Relaxed crystal structures

AgBiSCl2 (Cmcm), relaxed in PBE:
{"group": "Cmcm", "cell": {"a": 4.077, "b": 14.194, "c": 8.69}, "sites": [["Ag", "4a", 0, 0, 0], ["Bi", "4c", 0, 0.2922, 0.25], ["S", "4c", 0, 0.9183, 0.25], ["Cl", "8f", 0, 0.3405, 0.5629]]}

Ca3BiCl3 (Pm-3m), relaxed in PBE:
{"group": "Pm-3m", "cell": {"a": 6.04}, "sites": [["Bi", "1a", 0, 0, 0], ["Ca", "3d", 0.5, 0, 0], ["Cl", "3c", 0, 0.5, 0.5]]}

Ba2LuBiO6 (C2/m), relaxed in PBE:
{"group": "I2/m", "cell": {"a": 6.108, "b": 6.079, "c": 8.579, "beta": 89.91}, "sites": [["Ba", "4i", 0.5033, 0, 0.2503], ["Bi", "2a", 0, 0, 0], ["Lu", "2c", 0.5, 0.5, 0], ["O", "4i", 0.0545, 0, 0.2456], ["O", "8j", 0.2453, 0.2466, -0.0289]]}
